Relaxed point defects in Dy2O3 (C2/m)

Each is one defect in a periodic cell, named by the atoms that it adds and removes. Nearby atoms may have rearranged, and its site needn't be the most stable one. Unless it was free, the lattice is the bulk crystal's, which may come from another functional.

One O vacancy (Dy30O44, charge +2), relaxed in HSE06:
74
Lattice="-5.4478 1.7428 -8.4659 1.5075 -6.971 -8.4628 -6.9552 -8.7138 -0.0031" pbc="T T T"
O -10.838 -13.88 -16.799
Dy -8.391 -10.48 -15.763
Dy -4.819 -6.905 -15.138
O -9.532 -12.131 -14.498
O -4.785 -8.747 -14.021
O -7.019 -7.005 -13.97
O -7.178 -10.509 -13.843
O -4.765 -5.15 -13.701
Dy -2.637 -5.206 -12.891
Dy -9.845 -10.431 -12.757
Dy -6.442 -12.214 -12.655
Dy -6.802 -5.213 -12.709
Dy -6.564 -8.75 -12.631
O -8.83 -8.687 -11.735
O -9.558 -12.257 -11.419
O -4.591 -8.903 -11.391
O -2.636 -6.873 -11.419
O -4.602 -1.542 -11.352
O -6.594 -6.852 -10.993
O -6.598 -3.613 -10.982
O -6.908 -13.953 -10.92
O -6.863 -10.616 -10.909
Dy -4.599 -7.16 -10.082
Dy -4.752 -10.56 -10.016
Dy -4.618 -3.296 -10.032
Dy -4.869 0.073 -9.902
Dy -1.065 -6.945 -9.656
Dy -7.796 -5.242 -9.661
Dy -7.978 -12.217 -9.637
Dy -7.908 -8.746 -9.646
O -9.935 -8.712 -8.759
O -9.897 -5.226 -8.759
O -2.957 -10.47 -8.732
O -5.435 -8.731 -8.568
O -2.997 -7.016 -8.624
O -5.36 -5.27 -8.573
O -2.976 -3.453 -8.62
O -5.446 -1.788 -8.549
O -5.453 -12.223 -8.433
O -0.893 -8.704 -8.268
O -7.88 -6.994 -8.258
O -7.875 -3.496 -8.293
O -7.912 -10.446 -8.228
O -0.959 -5.243 -8.217
Dy -9.953 -6.963 -7.382
Dy -2.922 -8.762 -7.285
Dy -3.008 -5.217 -7.311
Dy -2.993 -1.707 -7.262
Dy -6.062 -6.992 -7.001
Dy -6.151 -10.472 -6.915
Dy -6.188 -3.487 -6.889
Dy 0.741 -5.216 -6.796
O -4.063 -10.449 -6.054
O -4.145 0.02 -6.057
O -4.018 -7.05 -6.012
O -4.117 -3.487 -6.039
O -6.343 -8.698 -5.602
O -6.291 -5.302 -5.617
O -6.363 -12.146 -5.545
O -1.884 -5.168 -5.369
O -8.966 -6.968 -5.235
O -1.962 -1.677 -5.245
Dy -4.384 -8.725 -4.307
Dy -4.31 -5.232 -4.345
Dy -4.343 -1.766 -4.327
Dy -7.983 -8.705 -4.162
Dy -1.169 -3.453 -4.138
O -3.443 -7.001 -3.247
O -3.449 -3.526 -3.203
O -6.045 -8.691 -2.866
O -6.019 -5.301 -2.91
O -1.457 -1.589 -2.442
Dy -6.286 -6.972 -1.489
Dy -2.449 -3.477 -1.163

One O vacancy (Dy30O44, charge +1, atomic moments summing to 0.6 μB), relaxed in HSE06:
74
Lattice="-5.4478 1.7428 -8.4659 1.5075 -6.971 -8.4628 -6.9552 -8.7138 -0.0031" pbc="T T T"
O -10.867 -13.903 -16.856
Dy -8.422 -10.482 -15.771
Dy -4.811 -6.96 -15.183
O -9.551 -12.172 -14.536
O -4.821 -8.804 -14.038
O -7.061 -6.997 -13.923
O -4.786 -5.182 -13.83
O -7.386 -10.514 -13.728
Dy -9.774 -10.428 -12.794
Dy -2.726 -5.222 -12.847
Dy -6.488 -12.218 -12.642
Dy -6.579 -8.756 -12.616
Dy -6.7 -5.226 -12.635
O -8.858 -8.68 -11.717
O -9.398 -12.213 -11.47
O -2.463 -6.947 -11.467
O -4.577 -8.843 -11.399
O -4.568 -1.598 -11.377
O -6.872 -13.949 -10.903
O -6.832 -10.573 -10.882
O -6.677 -6.934 -10.91
O -6.678 -3.529 -10.905
Dy -4.566 -7.057 -10.148
Dy -4.573 -3.389 -10.126
Dy -4.732 -10.518 -10.029
Dy -4.821 0.036 -9.94
Dy -7.95 -12.207 -9.637
Dy -7.879 -8.719 -9.638
Dy -1.016 -6.965 -9.648
Dy -7.824 -5.245 -9.636
O -9.925 -8.71 -8.751
O -9.906 -5.234 -8.755
O -2.953 -10.474 -8.73
O -2.989 -7.006 -8.656
O -2.98 -3.473 -8.653
O -5.45 -8.735 -8.53
O -5.388 -5.26 -8.505
O -5.435 -1.783 -8.523
O -5.439 -12.212 -8.445
O -0.915 -8.718 -8.265
O -7.92 -10.453 -8.224
O -7.907 -6.984 -8.218
O -0.958 -5.24 -8.224
O -7.899 -3.504 -8.236
Dy -2.935 -8.752 -7.295
Dy -9.975 -6.97 -7.348
Dy -2.984 -5.23 -7.304
Dy -2.998 -1.718 -7.29
Dy -6.07 -6.984 -7.004
Dy -6.108 -3.513 -6.966
Dy -6.159 -10.456 -6.915
Dy 0.742 -5.224 -6.818
O -4.072 -10.422 -6.066
O -4.155 -0.01 -6.068
O -4.034 -7.032 -6.031
O -4.073 -3.512 -6.05
O -6.357 -12.154 -5.562
O -6.363 -8.691 -5.592
O -6.336 -5.277 -5.614
O -1.861 -5.207 -5.335
O -1.958 -1.692 -5.254
O -9.002 -6.978 -5.206
Dy -4.367 -8.716 -4.316
Dy -4.303 -5.243 -4.343
Dy -4.333 -1.781 -4.343
Dy -8.015 -8.708 -4.159
Dy -1.151 -3.459 -4.139
O -3.433 -6.998 -3.243
O -3.473 -3.523 -3.203
O -6.037 -8.698 -2.878
O -6.016 -5.285 -2.911
O -1.418 -1.642 -2.436
Dy -6.278 -6.975 -1.511
Dy -2.431 -3.507 -1.168

One O vacancy (Dy30O44), relaxed in HSE06:
74
Lattice="-5.4478 1.7428 -8.4659 1.5075 -6.971 -8.4628 -6.9552 -8.7138 -0.0031" pbc="T T T"
O -3.944 -5.23 -16.909
Dy -8.437 -10.461 -15.768
Dy -4.687 -6.964 -15.322
O -9.541 -12.199 -14.548
O -4.851 -8.712 -14.012
O -4.851 -5.223 -13.963
O -7.352 -10.453 -13.75
O -7.367 -6.987 -13.76
Dy -9.747 -10.459 -12.801
Dy -2.779 -5.228 -12.8
Dy -6.59 -12.199 -12.592
Dy -6.585 -8.712 -12.588
Dy -6.655 -5.227 -12.627
O -8.927 -12.2 -11.685
O -8.948 -8.715 -11.664
O -1.984 -6.971 -11.675
O -4.515 -1.741 -11.354
O -4.513 -8.716 -11.35
O -6.794 -10.455 -10.851
O -6.779 -6.955 -10.861
O -6.783 -3.5 -10.859
O -6.794 -13.948 -10.847
Dy -4.718 -10.463 -10.034
Dy -11.679 -8.713 -10.029
Dy -4.709 -6.986 -10.038
Dy -4.714 -3.471 -10.035
Dy -7.899 -12.206 -9.627
Dy -7.897 -8.719 -9.624
Dy -0.947 -6.968 -9.621
Dy -7.889 -5.23 -9.636
O -2.969 -10.462 -8.714
O -9.923 -8.712 -8.719
O -2.975 -6.986 -8.72
O -9.923 -5.23 -8.721
O -2.973 -3.473 -8.722
O -5.454 -12.206 -8.462
O -5.455 -8.722 -8.454
O -5.426 -5.227 -8.46
O -5.46 -1.735 -8.453
O -7.923 -10.459 -8.215
O -0.967 -8.713 -8.206
O -7.916 -6.97 -8.222
O -0.975 -5.231 -8.203
O -7.917 -3.489 -8.222
Dy -3.003 -8.722 -7.304
Dy -9.947 -6.971 -7.306
Dy -3.019 -5.227 -7.324
Dy -2.996 -1.74 -7.299
Dy -6.191 -10.466 -6.876
Dy -6.192 -6.978 -6.871
Dy 0.772 -5.234 -6.871
Dy -6.19 -3.481 -6.875
O -4.101 -10.467 -6.074
O -4.098 -6.981 -6.076
O -4.102 -3.476 -6.081
O -4.097 0.004 -6.081
O -6.367 -12.208 -5.556
O -6.36 -8.724 -5.553
O -6.356 -5.229 -5.559
O -8.848 -6.972 -5.292
O -1.95 -5.213 -5.286
O -1.917 -1.746 -5.278
Dy -4.314 -8.723 -4.335
Dy -4.306 -5.224 -4.342
Dy -4.299 -1.742 -4.334
Dy -8.1 -8.717 -4.125
Dy -1.143 -3.491 -4.125
O -3.528 -6.975 -3.196
O -3.508 -3.488 -3.194
O -6.035 -8.72 -2.895
O -6.034 -5.227 -2.9
O -1.352 -1.748 -2.383
Dy -6.215 -6.97 -1.582
Dy -2.45 -3.482 -1.156

One O vacancy (Dy30O44, charge -1, atomic moments summing to 0.6 μB), relaxed in HSE06:
74
Lattice="-5.4478 1.7428 -8.4659 1.5075 -6.971 -8.4628 -6.9552 -8.7138 -0.0031" pbc="T T T"
O -3.947 -5.212 -16.897
Dy -8.452 -10.464 -15.763
Dy -4.67 -7.015 -15.353
O -9.566 -12.203 -14.557
O -4.856 -8.752 -14.029
O -4.878 -5.341 -14.008
O -7.394 -10.469 -13.735
O -7.389 -6.993 -13.743
Dy -9.795 -10.496 -12.807
Dy -2.855 -5.204 -12.771
Dy -6.595 -12.196 -12.592
Dy -6.597 -8.722 -12.599
Dy -6.616 -5.209 -12.615
O -8.935 -8.717 -11.666
O -1.988 -6.979 -11.675
O -8.931 -12.195 -11.641
O -4.511 -8.72 -11.358
O -4.516 -1.623 -11.352
O -6.806 -13.949 -10.844
O -6.784 -10.454 -10.849
O -6.779 -6.968 -10.845
O -6.772 -3.491 -10.822
Dy -4.644 -3.486 -10.187
Dy -4.707 -10.464 -10.042
Dy -11.693 -8.68 -10.005
Dy -4.708 -6.989 -10.035
Dy -7.901 -12.208 -9.621
Dy -7.901 -8.714 -9.632
Dy -0.962 -6.965 -9.624
Dy -7.872 -5.228 -9.627
O -2.963 -10.462 -8.717
O -9.922 -8.705 -8.715
O -2.978 -6.995 -8.711
O -9.915 -5.231 -8.723
O -2.986 -3.467 -8.733
O -5.449 -12.192 -8.469
O -5.457 -8.725 -8.454
O -5.436 -5.261 -8.456
O -5.469 -1.725 -8.457
O -7.928 -10.454 -8.222
O -0.973 -8.715 -8.207
O -7.921 -6.974 -8.212
O -0.972 -5.23 -8.195
O -7.926 -3.49 -8.204
Dy -2.995 -8.725 -7.291
Dy -9.959 -6.969 -7.287
Dy -3.019 -5.225 -7.334
Dy -2.99 -1.742 -7.304
Dy -6.179 -10.437 -6.899
Dy -6.195 -6.969 -6.865
Dy -6.143 -3.495 -6.936
Dy 0.715 -5.259 -6.773
O -4.096 -10.456 -6.085
O -4.098 -6.97 -6.074
O -4.079 -3.488 -6.084
O -4.086 -0.018 -6.087
O -6.377 -12.136 -5.586
O -6.354 -5.213 -5.562
O -6.358 -8.715 -5.546
O -8.838 -6.962 -5.295
O -1.908 -5.216 -5.318
O -1.916 -1.745 -5.274
Dy -4.3 -8.727 -4.32
Dy -4.304 -5.229 -4.34
Dy -4.29 -1.743 -4.337
Dy -8.109 -8.713 -4.124
Dy -1.096 -3.504 -4.125
O -3.489 -6.966 -3.205
O -3.505 -3.499 -3.193
O -6.028 -8.691 -2.879
O -6.029 -5.238 -2.896
O -1.365 -1.728 -2.371
Dy -6.246 -6.961 -1.533
Dy -2.432 -3.488 -1.156

One O vacancy (Dy30O44, charge -2, atomic moments summing to 1.3 μB), relaxed in HSE06:
74
Lattice="-5.4478 1.7428 -8.4659 1.5075 -6.971 -8.4628 -6.9552 -8.7138 -0.0031" pbc="T T T"
Dy -8.443 -10.466 -15.759
Dy -4.72 -7.017 -15.284
O -9.559 -12.18 -14.57
O -4.92 -5.235 -14.114
O -4.876 -8.823 -14.046
O -7.355 -7.004 -13.771
O -7.41 -10.464 -13.724
Dy -9.785 -10.488 -12.809
Dy -2.923 -5.237 -12.752
Dy -6.596 -12.197 -12.607
Dy -6.557 -8.71 -12.584
Dy -6.579 -5.224 -12.635
O -8.923 -8.702 -11.667
O -1.97 -7.004 -11.653
O -8.958 -12.178 -11.647
O -4.512 -1.613 -11.35
O -4.508 -8.835 -11.344
O -6.801 -13.937 -10.856
O -6.807 -10.474 -10.842
O -6.77 -6.975 -10.812
O -6.764 -3.494 -10.817
Dy -4.637 -6.958 -10.178
Dy -4.623 -3.485 -10.205
Dy -4.746 -10.491 -9.991
Dy -11.706 -8.679 -9.98
Dy -7.941 -12.212 -9.649
Dy -7.891 -8.712 -9.626
Dy -0.97 -6.962 -9.628
Dy -7.854 -5.237 -9.633
O -2.956 -10.473 -8.721
O -9.918 -8.701 -8.711
O -2.992 -7.022 -8.716
O -9.907 -5.232 -8.729
O -3.002 -3.44 -8.717
O -5.449 -15.655 -8.466
O -5.442 -12.212 -8.461
O -5.435 -5.258 -8.474
O -5.473 -8.771 -8.432
O -5.477 -1.709 -8.444
O -7.933 -10.463 -8.222
O -0.97 -8.719 -8.21
O -7.927 -6.974 -8.196
O -0.987 -5.221 -8.213
O -7.922 -3.496 -8.207
Dy -3.017 -5.23 -7.35
Dy -2.998 -8.734 -7.304
Dy -9.972 -6.964 -7.272
Dy -2.996 -1.734 -7.294
Dy -6.118 -3.509 -6.973
Dy -6.21 -10.415 -6.873
Dy -6.151 -6.968 -6.922
Dy 0.729 -5.202 -6.827
O -4.107 -10.447 -6.088
O -4.075 -6.971 -6.079
O -4.07 -3.494 -6.087
O -4.11 -0.02 -6.093
O -6.373 -12.13 -5.575
O -6.352 -5.227 -5.582
O -6.353 -8.684 -5.545
O -8.862 -6.965 -5.287
O -1.905 -5.204 -5.327
O -1.882 -1.728 -5.298
Dy -4.295 -8.723 -4.322
Dy -4.292 -5.217 -4.343
Dy -4.348 -1.714 -4.335
Dy -8.116 -8.704 -4.122
Dy -1.111 -3.499 -4.125
O -3.479 -6.969 -3.212
O -3.461 -3.497 -3.216
O -6.023 -8.7 -2.883
O -6.02 -5.239 -2.899
O -1.361 -1.73 -2.371
Dy -6.238 -6.97 -1.545
Dy -2.427 -3.49 -1.162
